Relaxed surfaces of TiO2 (Pbca)

Miller indices refer to the conventional cell with roughly a = 18.8 Å, b = 4.9 Å, c = 4.9 Å. A slab's termination, or an adsorbate's site, needn't be the most stable one. Unless it was free, the lattice is the bulk crystal's, which may come from another functional.

A (411) slab (128 O and 64 Ti atoms), relaxed in r2SCAN:
192
Lattice="6.9348 0 0 -0.147 23.3264 0 0 0 25.6532" pbc="T T F"
O 4.492 10.625 7.4
O 1.64 21.241 7.413
O 6.502 12.685 7.469
O 2.604 12.883 7.494
O 3.322 15.587 7.527
O 6.254 18.376 7.616
O 5.458 7.061 7.729
O 2.861 18.755 7.714
O 0.156 4.563 7.803
O 0.04 9.409 7.814
O 4.566 3.185 7.947
O 2.224 0.606 8.102
O 6.016 0.688 8.059
O 0.548 15.409 8.086
Ti 0.962 19.778 8.12
O 1.931 6.795 8.166
Ti 6.063 10.996 8.225
O 6.17 20.736 8.173
Ti 0.914 13.475 8.358
Ti 3.801 14.02 8.42
Ti 2.724 17.036 8.443
Ti 4.743 19.445 8.446
O 1.963 2.95 8.633
Ti 0.112 7.756 8.559
Ti 3.114 11.032 8.608
O 3.918 21.202 8.584
Ti 6.393 16.767 8.668
Ti 3.546 1.975 8.782
Ti 1.644 5.051 8.827
Ti 5.667 4.354 8.92
Ti 4.046 7.35 8.856
Ti 5.492 22.437 8.918
Ti 0.627 1.462 8.953
O 1.214 11.574 9.034
O 4.472 17.466 9.008
Ti 2.304 22.212 8.952
O 3.253 9.178 9.081
O 3.953 5.458 9.246
O 1.056 17.755 9.197
O 4.486 12.193 9.254
O 5.221 15.002 9.325
O 0.377 22.853 9.524
O 4.038 0.056 9.66
O 2.489 14.06 9.662
O 1.5 20.435 9.725
O 6.39 2.845 9.769
O 0.306 5.842 9.848
O 5.598 8.011 9.877
O 1.016 8.535 10.163
O 6.158 10.692 10.2
O 0.029 13.377 10.216
O 5.092 19.366 10.267
O 2.755 16.422 10.411
O 3.832 2.516 10.549
O 2.844 11.013 10.644
O 6.271 16.806 10.632
O 3.307 7.283 10.747
O 1.314 1.389 10.772
O 2.142 4.493 10.772
O 5.606 21.89 10.889
Ti 2.595 9.038 11.019
Ti 0.931 11.747 10.979
Ti 5.998 14.768 11.049
Ti 4.302 17.61 11.019
O 5.484 4.731 11.073
O 2.217 22.271 11.07
Ti 4.699 11.589 11.208
Ti 1.165 17.386 11.231
O 2.737 18.662 11.18
Ti 3.732 5.569 11.429
Ti 6.427 8.841 11.38
O 4.39 13.531 11.418
O 5.71 0.901 11.464
Ti 2.883 14.683 11.463
Ti 0.19 23.131 11.528
Ti 5.449 2.839 11.648
O 0.38 19.094 11.649
Ti 1.954 20.382 11.626
Ti 0.6 5.359 11.731
O 0.911 15.397 11.714
Ti 3.954 22.952 11.712
O 4.626 9.61 11.763
Ti 2.311 2.645 11.903
Ti 5.784 20.2 11.916
O 1.048 10.023 12.021
O 4.436 15.879 12.016
O -0.046 7.149 12.087
O 1.842 12.966 12.101
O 0.465 3.372 12.203
O 3.803 20.922 12.212
O 6.189 11.9 12.338
O 0.401 21.347 12.484
O 3.075 0.965 12.553
O 3.929 3.708 12.632
O 4.961 18.468 12.567
O 2.187 5.893 12.698
O 4.527 6.476 12.956
O 2.785 8.661 13.022
O 3.64 11.404 13.1
O 1.606 17.227 13.086
O 6.166 14.348 13.17
O 0.526 0.468 13.315
O 2.764 14.773 13.441
O 6.25 8.997 13.451
O 5.666 2.345 13.632
O 6.76 5.219 13.566
O 2.131 19.816 13.637
O 4.726 22.729 13.552
Ti 0.783 15.495 13.738
Ti 4.403 9.724 13.75
O 2.088 2.758 13.891
Ti 6.114 7.01 13.922
Ti 2.614 12.743 13.941
O 5.656 20.298 13.939
Ti 1.266 9.53 14.005
Ti 4.613 15.313 14.028
O 6.187 16.601 14.004
Ti 6.377 12.564 14.125
Ti 2.982 6.8 14.224
O 1.005 11.467 14.19
Ti 3.685 21.011 14.19
O 2.177 22.164 14.235
Ti 0.288 3.528 14.273
Ti 2.015 0.78 14.445
Ti 5.402 18.308 14.422
O 3.83 17.032 14.473
Ti 4.119 3.33 14.634
O 1.231 7.637 14.58
O 4.351 13.424 14.583
Ti 2.266 18.084 14.634
Ti 0.57 20.927 14.604
Ti 5.784 0.622 14.674
O 0.961 13.805 14.764
O 3.408 5.086 14.906
O 4.572 7.876 14.882
O 5.4 10.98 14.881
O 3.87 1.356 15.009
O 0.296 18.889 15.021
O 2.882 9.852 15.104
O 3.812 19.273 15.242
O 1.475 16.329 15.386
O 6.538 22.318 15.437
O 0.557 1.677 15.453
O 5.699 3.834 15.49
O 1.116 4.358 15.776
O 6.409 6.526 15.805
O 0.324 9.523 15.884
O 5.067 15.26 15.928
O 2.676 12.312 15.993
O 4.079 21.635 15.991
O 6.19 12.842 16.129
O 1.346 20.693 16.328
O 2.228 0.176 16.399
O 2.761 6.911 16.408
O 5.511 17.94 16.456
O 5.5 0.795 16.619
O 3.461 3.19 16.572
O 2.095 18.229 16.645
Ti 1.048 8.014 16.733
Ti 6.088 10.907 16.7
Ti 1.075 13.258 16.735
Ti 4.263 13.483 16.701
Ti 2.669 5.019 16.798
Ti 5.071 7.318 16.826
Ti 3.168 10.394 16.871
Ti 3.6 1.337 17.045
O 4.751 9.418 17.02
Ti 0.175 18.928 16.985
Ti 6.602 4.613 17.095
O 2.649 14.493 17.07
Ti 1.825 16.25 17.207
Ti 3.844 18.659 17.211
Ti 2.766 21.675 17.233
Ti 5.654 22.22 17.295
Ti 0.651 1.372 17.428
O 4.783 5.574 17.487
O 0.397 14.959 17.48
Ti 5.605 15.917 17.533
O 0.698 11.68 17.595
O 4.49 11.762 17.551
O 6.019 20.286 17.567
O 2.148 9.184 17.707
O 6.674 2.959 17.839
O 1.256 5.308 17.924
O 6.558 7.806 17.851
O 3.706 16.94 17.94
O 0.313 17.319 18.037
O 3.245 20.108 18.127
O 4.927 14.454 18.24
O 3.963 22.812 18.159
O 0.065 23.01 18.184
O 2.223 1.743 18.253

A (001) slab (96 O and 48 Ti atoms), relaxed in r2SCAN with the first 72 atoms held:
144
Lattice="4.9295 0 0 0 18.7557 0 0 0 30.1024" pbc="T T F"
O 1.729 0.344 11.7
O 4.193 9.034 11.7
Ti 0.238 10.686 11.815
Ti 2.685 12.803 11.801
Ti 0.22 15.331 11.801
Ti 2.703 17.448 11.815
O 3.778 2.111 12.192
O 1.199 2.612 12.228
O 3.664 6.766 12.228
O 1.313 7.267 12.192
O 4.304 13.703 12.326
O 1.839 14.43 12.326
O 3.091 4.326 12.898
O 0.626 5.052 12.898
O 3.616 11.489 13.033
O 1.266 11.99 12.997
O 3.73 16.144 12.997
O 1.152 16.644 13.033
Ti 2.227 1.308 13.41
Ti 4.709 3.425 13.424
Ti 2.245 5.953 13.424
Ti 4.692 8.07 13.41
O 0.736 9.721 13.525
O 3.201 18.412 13.525
O 0.736 0.344 14.139
O 3.201 9.034 14.139
Ti 4.709 12.803 14.239
Ti 2.245 15.331 14.239
Ti 2.227 10.686 14.254
Ti 4.692 17.448 14.254
O 3.616 2.111 14.631
O 1.152 7.267 14.631
O 1.266 2.612 14.666
O 3.73 6.766 14.666
O 3.091 13.703 14.765
O 0.626 14.43 14.765
O 4.304 4.326 15.337
O 1.839 5.052 15.337
O 1.199 11.99 15.436
O 3.664 16.144 15.436
O 3.778 11.489 15.472
O 1.313 16.644 15.472
Ti 0.238 1.308 15.848
Ti 2.703 8.07 15.848
Ti 2.685 3.425 15.863
Ti 0.22 5.953 15.863
O 1.729 9.721 15.964
O 4.193 18.412 15.964
O 1.729 0.344 16.577
O 4.193 9.034 16.577
Ti 0.238 10.686 16.693
Ti 2.685 12.803 16.678
Ti 0.22 15.331 16.678
Ti 2.703 17.448 16.693
O 3.778 2.111 17.07
O 1.199 2.612 17.105
O 3.664 6.766 17.105
O 1.313 7.267 17.07
O 4.304 13.703 17.204
O 1.839 14.43 17.204
O 3.091 4.326 17.776
O 0.626 5.052 17.776
O 3.616 11.489 17.91
O 1.266 11.99 17.875
O 3.73 16.144 17.875
O 1.152 16.644 17.91
Ti 2.227 1.308 18.287
Ti 4.709 3.425 18.302
Ti 2.245 5.953 18.302
Ti 4.692 8.07 18.287
O 0.736 9.721 18.403
O 3.201 18.412 18.403
O 1.299 2.294 7.469
O 3.763 7.083 7.469
O 3.633 4.289 8.032
O 1.168 5.089 8.032
O 0.952 9.642 8.267
O 3.348 11.738 8.259
O 0.884 16.396 8.259
O 3.417 18.491 8.267
Ti 0.344 3.562 8.505
Ti 2.808 5.816 8.505
Ti 2.328 1.296 8.601
Ti 4.793 8.082 8.601
Ti 2.191 10.522 9.241
Ti 4.656 17.612 9.241
O 0.96 0.282 9.299
O 3.425 9.096 9.299
Ti 4.321 12.655 9.472
Ti 1.857 15.478 9.472
O 3.864 2.114 9.587
O 1.399 7.264 9.587
O 1.494 2.609 9.869
O 3.958 6.769 9.869
O 2.955 13.739 9.998
O 0.49 14.395 9.998
O 1.064 11.849 10.286
O 3.528 16.285 10.286
O 4.508 4.311 10.542
O 2.043 5.067 10.542
O 3.645 11.437 10.704
O 1.181 16.697 10.704
Ti 0.266 1.344 10.951
Ti 2.866 3.451 10.988
Ti 0.401 5.927 10.988
Ti 2.731 8.034 10.951
O 1.683 9.642 11.01
O 4.148 18.492 11.01
O 0.781 0.264 19.093
O 3.246 9.114 19.093
Ti 4.529 12.829 19.115
Ti 2.064 15.305 19.115
Ti 2.198 10.722 19.151
Ti 4.663 17.412 19.151
O 3.749 2.059 19.399
O 1.284 7.319 19.399
O 2.887 13.689 19.561
O 0.422 14.445 19.561
O 1.401 2.471 19.816
O 3.866 6.907 19.816
O 4.44 4.361 20.104
O 1.975 5.017 20.104
O 0.971 11.987 20.234
O 3.436 16.147 20.234
O 3.531 11.492 20.515
O 1.066 16.642 20.515
Ti 3.073 3.278 20.631
Ti 0.608 6.1 20.631
O 1.505 9.66 20.804
O 3.97 18.474 20.804
Ti 0.274 1.144 20.862
Ti 2.739 8.234 20.862
Ti 0.137 10.674 21.502
Ti 2.602 17.46 21.502
Ti 2.121 12.94 21.597
Ti 4.586 15.194 21.597
O 1.513 0.265 21.835
O 4.046 2.36 21.843
O 1.581 7.018 21.843
O 3.977 9.113 21.835
O 3.761 13.667 22.07
O 1.296 14.466 22.07
O 1.166 11.672 22.634
O 3.631 16.461 22.634

A (100) slab (32 O and 16 Ti atoms), relaxed in r2SCAN:
48
Lattice="4.8776 0 0 0 4.9295 0 0 0 32.7291" pbc="T T F"
O 0.099 0.948 7.306
O 2.538 1.517 7.306
Ti 1.587 0.394 8.322
Ti 4.026 2.071 8.322
O 0.282 3.631 8.972
O 2.721 3.763 8.972
O 2.885 1.186 9.665
O 0.447 1.279 9.665
Ti 1.591 2.757 10.347
Ti 4.03 4.638 10.347
O 3.282 3.24 11.317
O 0.843 4.155 11.317
O 3.961 0.755 12.021
O 1.522 1.71 12.021
Ti 0.77 0.262 12.984
Ti 3.209 2.203 12.984
O 4.421 3.608 13.782
O 1.982 3.786 13.782
O 2.036 1.206 14.293
O 4.474 1.259 14.293
Ti 0.782 2.697 15.098
Ti 3.221 4.697 15.098
O 2.69 3.095 16.001
O 0.251 4.3 16.001
O 2.69 0.63 16.728
O 0.251 1.835 16.728
Ti 0.782 0.232 17.631
Ti 3.221 2.233 17.631
O 2.036 3.671 18.437
O 4.474 3.724 18.437
O 4.421 1.143 18.947
O 1.982 1.321 18.947
Ti 0.77 2.727 19.745
Ti 3.209 4.667 19.745
O 3.961 3.219 20.708
O 1.522 4.175 20.708
O 3.282 0.775 21.413
O 0.843 1.69 21.413
Ti 1.591 0.292 22.382
Ti 4.03 2.173 22.382
O 0.447 3.744 23.064
O 2.885 3.65 23.064
O 0.282 1.166 23.757
O 2.721 1.298 23.757
Ti 1.587 2.859 24.407
Ti 4.026 4.535 24.407
O 0.099 3.413 25.423
O 2.538 3.981 25.423

A (410) slab (128 O and 64 Ti atoms), relaxed in r2SCAN:
192
Lattice="4.8776 0 0 0 27.2136 0 0 0 27.0402" pbc="T T F"
O 2.035 3.689 7.383
O 4.572 3.892 7.43
O 2.424 6.315 7.406
O 4.422 10.465 7.401
O 0.404 17.295 7.383
O 2.745 17.499 7.43
O 0.015 19.922 7.406
O 2.894 24.071 7.401
O 1.876 10.717 7.464
O 4.043 13.186 7.483
O 0.563 24.324 7.464
O 3.273 26.793 7.483
O 0.868 0.354 7.787
Ti 0.8 2.272 7.846
O 1.571 13.961 7.787
Ti 1.639 15.879 7.846
Ti 0.85 5.348 7.925
O 0.044 7.223 7.864
Ti 0.739 9.065 7.878
Ti 0.69 12.175 7.939
Ti 1.589 18.955 7.925
O 2.394 20.83 7.864
Ti 1.699 22.671 7.878
Ti 1.749 25.782 7.939
O 2.57 8.671 8.475
O 4.746 22.278 8.475
O 3.993 1.923 8.671
O 3.323 15.529 8.671
Ti 3.233 3.675 8.908
Ti 3.173 6.867 8.926
Ti 3.161 10.472 8.911
Ti 4.084 17.282 8.908
Ti 4.143 20.474 8.926
Ti 4.156 24.078 8.911
Ti 4.056 0.018 9.045
Ti 3.26 13.624 9.045
O 1.578 2.509 9.416
O 4.374 5.287 9.378
O 2.024 12.113 9.414
O 0.861 16.116 9.416
O 2.943 18.894 9.378
O 0.414 25.72 9.414
O 1.934 5.235 9.5
O 0.178 9.417 9.5
O 4.475 11.998 9.516
O 0.505 18.842 9.5
O 2.261 23.024 9.5
O 2.841 25.605 9.516
O 2.901 0.469 10.72
O 2.081 7.331 10.703
O 4.415 14.076 10.72
O 0.358 20.938 10.703
O 4.541 7.4 10.845
O 2.667 9.935 10.763
O 2.775 21.007 10.845
O 4.65 23.542 10.763
O 0.472 0.629 10.875
O 3.344 3.223 10.873
O 1.967 14.235 10.875
O 3.973 16.83 10.873
Ti 0.791 5.774 11.091
Ti 0.786 12.532 11.114
Ti 1.648 19.381 11.091
Ti 1.652 26.139 11.114
Ti 1.678 2.142 11.323
Ti 0.819 8.933 11.289
Ti 0.761 15.749 11.323
Ti 1.619 22.54 11.289
O 0.894 3.882 11.534
O 1.545 17.489 11.534
O 0.243 10.758 11.654
O 2.195 24.365 11.654
O 2.669 12.201 11.983
O 4.648 25.808 11.983
O 3.988 5.458 12.117
O 3.328 19.065 12.117
Ti 4.109 0.387 12.411
Ti 3.243 7.189 12.362
Ti 3.208 13.993 12.411
Ti 4.073 20.796 12.362
Ti 3.239 10.448 12.495
Ti 4.077 24.055 12.495
Ti 4.093 3.588 12.558
Ti 3.223 17.195 12.558
O 1.553 6.153 12.753
O 4.433 8.75 12.808
O 0.236 13.064 12.828
O 0.885 19.76 12.753
O 2.884 22.357 12.808
O 2.202 26.671 12.828
O 0.407 1.956 12.868
O 2.854 2.002 12.904
O 2.013 8.865 12.881
O 2.032 15.563 12.868
O 4.462 15.609 12.904
O 0.426 22.472 12.881
O 2.023 10.925 14.137
O 0.415 24.531 14.137
O 2.865 4.062 14.159
O 0.445 4.177 14.232
O 4.47 10.971 14.172
O 2.675 13.469 14.212
O 4.452 17.669 14.159
O 1.994 17.783 14.232
O 2.846 24.578 14.172
O 4.641 27.076 14.212
O 3.324 6.773 14.287
O 3.992 20.38 14.287
Ti 1.639 2.478 14.546
Ti 0.784 9.339 14.483
Ti 0.8 16.085 14.546
Ti 1.654 22.946 14.483
Ti 0.769 12.54 14.63
Ti 1.67 26.147 14.63
Ti 1.634 5.738 14.678
Ti 0.805 19.344 14.678
O 0.889 7.468 14.923
O 1.549 21.075 14.923
O 2.209 0.726 15.057
O 0.23 14.333 15.057
O 4.634 2.169 15.387
O 2.682 15.775 15.387
O 3.984 9.044 15.506
O 3.333 22.651 15.506
Ti 3.199 10.784 15.718
Ti 4.117 24.391 15.718
Ti 4.058 3.994 15.752
Ti 3.258 17.601 15.752
Ti 4.091 0.394 15.926
Ti 4.087 7.153 15.949
Ti 3.225 14.001 15.926
Ti 3.229 20.76 15.949
O 0.337 5.526 16.195
O 1.534 9.704 16.167
O 4.405 12.298 16.165
O 2.102 19.133 16.195
O 0.905 23.31 16.167
O 2.911 25.905 16.165
O 2.211 2.991 16.277
O 2.797 5.596 16.337
O 1.976 12.457 16.321
O 0.228 16.598 16.277
O 4.52 19.203 16.337
O 0.463 26.064 16.321
O 0.402 0.928 17.525
O 4.7 3.509 17.54
O 2.944 7.691 17.54
O 2.036 14.535 17.525
O 2.617 17.116 17.54
O 4.372 21.298 17.54
O 2.853 0.813 17.626
O 3.3 10.418 17.624
O 4.463 14.42 17.626
O 4.017 24.024 17.624
O 0.504 7.64 17.662
O 1.935 21.247 17.662
Ti 0.821 12.909 17.995
Ti 1.618 26.516 17.995
Ti 1.717 2.455 18.129
Ti 1.704 6.059 18.115
Ti 1.645 9.251 18.132
Ti 0.722 16.062 18.129
Ti 0.735 19.666 18.115
Ti 0.794 22.858 18.132
O 0.884 11.004 18.369
O 1.554 24.611 18.369
O 2.307 4.255 18.566
O 0.131 17.862 18.566
Ti 4.187 0.751 19.101
Ti 4.027 7.579 19.116
Ti 3.129 14.358 19.101
Ti 3.289 21.185 19.116
Ti 4.138 3.862 19.162
O 4.833 5.703 19.176
Ti 4.078 10.654 19.194
Ti 3.178 17.469 19.162
O 2.483 19.31 19.176
Ti 3.239 24.261 19.194
O 4.01 12.572 19.253
O 3.307 26.179 19.253
O 3.002 2.209 19.576
O 0.455 2.462 19.639
O 2.454 6.611 19.634
O 0.306 9.035 19.61
O 1.605 13.347 19.557
O 4.314 15.816 19.576
O 1.984 16.069 19.639
O 4.862 20.218 19.634
O 2.133 22.641 19.61
O 0.834 26.954 19.557
O 2.843 9.238 19.657
O 4.473 22.845 19.657
